Relaxed structures from a DFT study of the reaction BH2* → BH* + H* (decomposition of an adsorbed fragment; the group's H moves to a surface Si atom that is three or more bonds from its site, and its B atom bonds to a surface Si atom that is two bonds from its site) at the two atoms of one dimer (Si-BH2 and Ge-H) on otherwise clean Si(001)-2×1

They can include metastable forms and reference structures, such as a clean host or a free molecule. Learned potentials proposed many of the starting structures, and made any amorphous part.

A slab (BGeH35Si111), relaxed in r2SCAN+rVV10 with the first 64 atoms held:
148
Lattice="15.3748 0 0 0 15.3748 0 0 0 25" pbc="T T F"
H 1.922 0.789 6
H 5.766 0.789 6
H 9.609 0.789 6
H 13.453 0.789 6
H 1.922 3.055 6
H 5.766 3.055 6
H 9.609 3.055 6
H 13.453 3.055 6
H 1.922 4.633 6
H 5.766 4.633 6
H 9.609 4.633 6
H 13.453 4.633 6
H 1.922 6.899 6
H 5.766 6.899 6
H 9.609 6.899 6
H 13.453 6.899 6
H 1.922 8.476 6
H 5.766 8.476 6
H 9.609 8.476 6
H 13.453 8.476 6
H 1.922 10.742 6
H 5.766 10.742 6
H 9.609 10.742 6
H 13.453 10.742 6
H 1.922 12.32 6
H 5.766 12.32 6
H 9.609 12.32 6
H 13.453 12.32 6
H 1.922 14.586 6
H 5.766 14.586 6
H 9.609 14.586 6
H 13.453 14.586 6
Si 1.922 1.922 6.968
Si 5.766 1.922 6.968
Si 9.609 1.922 6.968
Si 13.453 1.922 6.968
Si 1.922 5.766 6.968
Si 5.766 5.766 6.968
Si 9.609 5.766 6.968
Si 13.453 5.766 6.968
Si 1.922 9.609 6.968
Si 5.766 9.609 6.968
Si 9.609 9.609 6.968
Si 13.453 9.609 6.968
Si 1.922 13.453 6.968
Si 5.766 13.453 6.968
Si 9.609 13.453 6.968
Si 13.453 13.453 6.968
Si 0 1.922 8.327
Si 3.844 1.922 8.327
Si 7.687 1.922 8.327
Si 11.531 1.922 8.327
Si 0 5.766 8.327
Si 3.844 5.766 8.327
Si 7.687 5.766 8.327
Si 11.531 5.766 8.327
Si 0 9.609 8.327
Si 3.844 9.609 8.327
Si 7.687 9.609 8.327
Si 11.531 9.609 8.327
Si 0 13.453 8.327
Si 3.844 13.453 8.327
Si 7.687 13.453 8.327
Si 11.531 13.453 8.327
Si 3.874 0.002 9.687
Si 7.635 0.01 9.698
Si 11.542 0.009 9.701
Si 3.875 3.834 9.664
Si 7.653 3.843 9.675
Si 11.596 3.837 9.674
Si 15.372 3.839 9.676
Si 3.843 7.695 9.673
Si 7.63 7.685 9.681
Si 11.57 7.695 9.676
Si 15.333 7.693 9.672
Si 3.898 11.526 9.693
Si 7.662 11.528 9.699
Si 11.572 11.523 9.706
Si 15.357 11.532 9.692
Si 15.326 15.372 9.674
Si 9.632 3.848 10.916
Si 9.605 7.726 10.924
Si 1.903 15.369 10.934
Si 9.581 0.032 10.996
Si 1.945 3.853 10.96
Si 1.893 7.692 10.954
Si 1.944 11.519 10.96
Si 9.612 11.515 10.993
Si 5.752 3.819 11.099
Si 13.492 3.837 11.113
Si 5.723 7.707 11.107
Si 13.455 7.71 11.119
Si 13.474 11.525 11.15
Si 13.44 15.357 11.128
Si 5.751 0.002 11.159
Si 5.788 11.511 11.162
Si 9.689 5.782 12.197
Si 1.917 1.912 12.255
Si 9.526 1.996 12.335
Si 1.954 5.77 12.281
Si 1.932 9.606 12.29
Si 9.598 9.585 12.342
Si 1.918 13.456 12.265
Si 9.592 13.46 12.305
Si 5.655 5.757 12.435
Si 13.518 1.911 12.512
Si 13.573 5.768 12.48
Si 5.744 1.934 12.566
Si 5.723 9.58 12.583
Si 13.476 9.609 12.566
Si 5.747 13.446 12.556
Si 13.469 13.451 12.559
Si 7.751 5.744 13.467
Si 11.553 5.815 13.676
Si 0.134 1.806 13.813
Si 11.496 1.891 13.766
Si 3.717 2.022 13.799
Si 3.717 5.742 13.815
Si 0.152 5.902 13.82
Si 0.121 9.474 13.828
Si 3.693 9.63 13.823
Si 11.43 9.668 13.803
Si 3.726 13.338 13.811
Si 11.433 13.346 13.816
Si 7.768 13.53 13.82
Si 0.122 13.55 13.811
Si 7.738 1.946 13.901
Si 7.739 9.432 13.881
Si 1.001 3.858 14.516
Si 10.617 3.883 14.491
Si 1.001 11.506 14.528
Si 10.452 15.33 14.541
Si 2.846 15.366 14.544
Si 8.666 11.484 14.576
Si 8.343 3.991 15.05
Si 3.092 7.683 15.016
Ge 10.893 7.669 15.014
Si 8.477 7.466 15.054
Si 8.255 0.021 15.234
Si 3.221 3.864 15.201
Si 3.219 11.503 15.226
Si 10.889 11.507 15.2
Si 0.659 7.686 15.311
Si 0.622 15.364 15.278
B 7.593 5.775 15.584
H 6.414 5.772 15.798
H 11.453 7.563 16.437
H 3.75 7.676 16.358

A slab (BGeH35Si111), relaxed in r2SCAN+rVV10 with the first 64 atoms held:
148
Lattice="15.3748 0 0 0 15.3748 0 0 0 25" pbc="T T F"
H 1.922 0.789 6
H 5.766 0.789 6
H 9.609 0.789 6
H 13.453 0.789 6
H 1.922 3.055 6
H 5.766 3.055 6
H 9.609 3.055 6
H 13.453 3.055 6
H 1.922 4.633 6
H 5.766 4.633 6
H 9.609 4.633 6
H 13.453 4.633 6
H 1.922 6.899 6
H 5.766 6.899 6
H 9.609 6.899 6
H 13.453 6.899 6
H 1.922 8.476 6
H 5.766 8.476 6
H 9.609 8.476 6
H 13.453 8.476 6
H 1.922 10.742 6
H 5.766 10.742 6
H 9.609 10.742 6
H 13.453 10.742 6
H 1.922 12.32 6
H 5.766 12.32 6
H 9.609 12.32 6
H 13.453 12.32 6
H 1.922 14.586 6
H 5.766 14.586 6
H 9.609 14.586 6
H 13.453 14.586 6
Si 1.922 1.922 6.968
Si 5.766 1.922 6.968
Si 9.609 1.922 6.968
Si 13.453 1.922 6.968
Si 1.922 5.766 6.968
Si 5.766 5.766 6.968
Si 9.609 5.766 6.968
Si 13.453 5.766 6.968
Si 1.922 9.609 6.968
Si 5.766 9.609 6.968
Si 9.609 9.609 6.968
Si 13.453 9.609 6.968
Si 1.922 13.453 6.968
Si 5.766 13.453 6.968
Si 9.609 13.453 6.968
Si 13.453 13.453 6.968
Si 0 1.922 8.327
Si 3.844 1.922 8.327
Si 7.687 1.922 8.327
Si 11.531 1.922 8.327
Si 0 5.766 8.327
Si 3.844 5.766 8.327
Si 7.687 5.766 8.327
Si 11.531 5.766 8.327
Si 0 9.609 8.327
Si 3.844 9.609 8.327
Si 7.687 9.609 8.327
Si 11.531 9.609 8.327
Si 0 13.453 8.327
Si 3.844 13.453 8.327
Si 7.687 13.453 8.327
Si 11.531 13.453 8.327
Si 3.878 0.002 9.695
Si 7.644 0.008 9.703
Si 11.528 0.008 9.708
Si 3.886 3.833 9.658
Si 7.665 3.843 9.673
Si 11.589 3.837 9.674
Si 15.363 3.839 9.675
Si 3.856 7.696 9.668
Si 7.644 7.687 9.681
Si 11.565 7.694 9.673
Si 15.328 7.692 9.67
Si 3.912 11.528 9.689
Si 7.673 11.531 9.698
Si 11.563 11.523 9.707
Si 15.351 11.532 9.69
Si 15.317 15.372 9.678
Si 1.949 3.838 10.938
Si 9.633 3.841 10.93
Si 1.899 7.693 10.937
Si 9.614 7.735 10.939
Si 1.952 11.532 10.941
Si 1.897 15.368 10.936
Si 9.579 0.019 11.027
Si 9.611 11.521 11.005
Si 5.762 3.81 11.091
Si 13.484 3.831 11.115
Si 5.732 7.718 11.102
Si 13.45 7.711 11.115
Si 13.469 11.529 11.146
Si 13.43 15.353 11.131
Si 5.798 11.524 11.16
Si 5.758 15.372 11.168
Si 9.691 5.784 12.192
Si 1.922 1.915 12.261
Si 1.943 5.765 12.254
Si 1.921 9.61 12.27
Si 9.586 9.59 12.343
Si 1.922 13.452 12.272
Si 9.579 13.45 12.34
Si 9.531 1.992 12.353
Si 5.691 5.758 12.409
Si 13.494 1.908 12.518
Si 13.539 5.768 12.475
Si 5.761 1.937 12.571
Si 5.782 9.592 12.576
Si 13.44 9.609 12.556
Si 5.782 13.444 12.577
Si 13.439 13.448 12.564
Si 7.765 5.754 13.471
Si 11.531 5.811 13.689
Si 0.119 1.798 13.808
Si 11.488 1.871 13.792
Si 3.727 2.025 13.8
Si 3.754 5.659 13.791
Si 0.139 5.873 13.788
Si 0.1 9.496 13.799
Si 3.741 9.72 13.8
Si 11.412 9.694 13.802
Si 3.74 13.342 13.806
Si 11.423 13.303 13.841
Si 0.102 13.553 13.801
Si 7.744 1.951 13.917
Si 7.784 9.517 13.891
Si 7.795 13.457 13.853
Si 0.998 3.836 14.524
Si 10.632 3.867 14.523
Si 2.865 7.69 14.526
Si 0.985 11.523 14.538
Si 2.852 15.367 14.544
Si 10.472 15.301 14.568
Si 8.449 7.496 15.036
Ge 10.872 7.684 15.001
Si 8.349 4.003 15.052
Si 8.445 11.496 15.052
Si 8.259 0.004 15.193
Si 10.864 11.49 15.233
Si 3.22 3.846 15.25
Si 0.641 7.682 15.257
Si 3.208 11.529 15.261
Si 0.625 15.36 15.271
B 7.597 5.788 15.587
H 6.414 5.773 15.788
H 11.428 7.582 16.429
H 7.835 11.514 16.415

A slab (BGeH35Si111), relaxed in r2SCAN+rVV10 with the first 64 atoms held:
148
Lattice="15.3748 0 0 0 15.3748 0 0 0 25" pbc="T T F"
H 1.922 0.789 6
H 5.766 0.789 6
H 9.609 0.789 6
H 13.453 0.789 6
H 1.922 3.055 6
H 5.766 3.055 6
H 9.609 3.055 6
H 13.453 3.055 6
H 1.922 4.633 6
H 5.766 4.633 6
H 9.609 4.633 6
H 13.453 4.633 6
H 1.922 6.899 6
H 5.766 6.899 6
H 9.609 6.899 6
H 13.453 6.899 6
H 1.922 8.476 6
H 5.766 8.476 6
H 9.609 8.476 6
H 13.453 8.476 6
H 1.922 10.742 6
H 5.766 10.742 6
H 9.609 10.742 6
H 13.453 10.742 6
H 1.922 12.32 6
H 5.766 12.32 6
H 9.609 12.32 6
H 13.453 12.32 6
H 1.922 14.586 6
H 5.766 14.586 6
H 9.609 14.586 6
H 13.453 14.586 6
Si 1.922 1.922 6.968
Si 5.766 1.922 6.968
Si 9.609 1.922 6.968
Si 13.453 1.922 6.968
Si 1.922 5.766 6.968
Si 5.766 5.766 6.968
Si 9.609 5.766 6.968
Si 13.453 5.766 6.968
Si 1.922 9.609 6.968
Si 5.766 9.609 6.968
Si 9.609 9.609 6.968
Si 13.453 9.609 6.968
Si 1.922 13.453 6.968
Si 5.766 13.453 6.968
Si 9.609 13.453 6.968
Si 13.453 13.453 6.968
Si 0 1.922 8.327
Si 3.844 1.922 8.327
Si 7.687 1.922 8.327
Si 11.531 1.922 8.327
Si 0 5.766 8.327
Si 3.844 5.766 8.327
Si 7.687 5.766 8.327
Si 11.531 5.766 8.327
Si 0 9.609 8.327
Si 3.844 9.609 8.327
Si 7.687 9.609 8.327
Si 11.531 9.609 8.327
Si 0 13.453 8.327
Si 3.844 13.453 8.327
Si 7.687 13.453 8.327
Si 11.531 13.453 8.327
Si 3.876 0.004 9.697
Si 7.638 0.003 9.7
Si 11.524 0.006 9.706
Si 15.316 0 9.677
Si 3.892 3.833 9.662
Si 7.675 3.842 9.679
Si 11.593 3.838 9.676
Si 15.362 3.84 9.68
Si 3.854 7.696 9.667
Si 7.648 7.69 9.685
Si 11.563 7.695 9.675
Si 15.326 7.69 9.671
Si 3.908 11.528 9.687
Si 7.664 11.528 9.69
Si 11.562 11.522 9.702
Si 15.351 11.532 9.687
Si 1.895 -0.001 10.937
Si 1.953 3.84 10.938
Si 9.644 3.831 10.939
Si 1.898 7.689 10.937
Si 9.615 7.707 10.948
Si 1.949 11.533 10.939
Si 9.569 0.02 11.017
Si 9.603 11.502 10.988
Si 13.428 -0.001 11.128
Si 5.769 3.815 11.096
Si 13.485 3.837 11.126
Si 5.73 7.714 11.098
Si 13.448 7.695 11.117
Si 13.466 11.529 11.14
Si 5.756 0.011 11.17
Si 5.794 11.527 11.156
Si 9.714 5.765 12.212
Si 1.921 1.919 12.266
Si 9.549 1.969 12.348
Si 1.945 5.765 12.259
Si 1.92 9.61 12.265
Si 9.569 9.58 12.337
Si 9.562 13.434 12.299
Si 1.92 13.455 12.266
Si 5.706 5.763 12.414
Si 13.472 1.916 12.537
Si 13.516 5.768 12.504
Si 13.46 9.605 12.541
Si 13.46 13.458 12.539
Si 5.778 1.947 12.585
Si 5.769 9.591 12.566
Si 5.771 13.452 12.565
Si 7.782 5.765 13.472
Si 11.504 5.758 13.724
Si 0.112 1.808 13.807
Si 3.734 2.034 13.802
Si 11.449 1.963 13.791
Si 3.762 5.66 13.791
Si 0.136 5.872 13.788
Si 0.108 9.493 13.801
Si 11.428 9.616 13.779
Si 3.735 9.72 13.796
Si 3.735 13.349 13.801
Si 11.427 13.412 13.781
Si 7.789 13.486 13.834
Si 0.106 13.56 13.803
Si 7.775 1.994 13.924
Si 7.764 9.494 13.888
Si 2.853 0.003 14.539
Si 1.002 3.84 14.529
Si 2.867 7.686 14.525
Si 0.985 11.526 14.533
Si 10.475 0.008 14.569
Si 10.793 3.895 14.911
Si 8.431 4.033 15.048
Ge 10.856 7.65 15.011
Si 8.348 11.504 15.027
Si 10.748 11.514 14.961
Si 8.431 7.489 15.055
Si 8.269 0.021 15.189
Si 3.225 3.851 15.255
Si 0.643 7.679 15.259
Si 3.208 11.533 15.256
Si 0.628 15.371 15.268
B 7.589 5.762 15.593
H 6.402 5.751 15.771
H 11.422 7.622 16.437
H 7.871 11.531 16.439
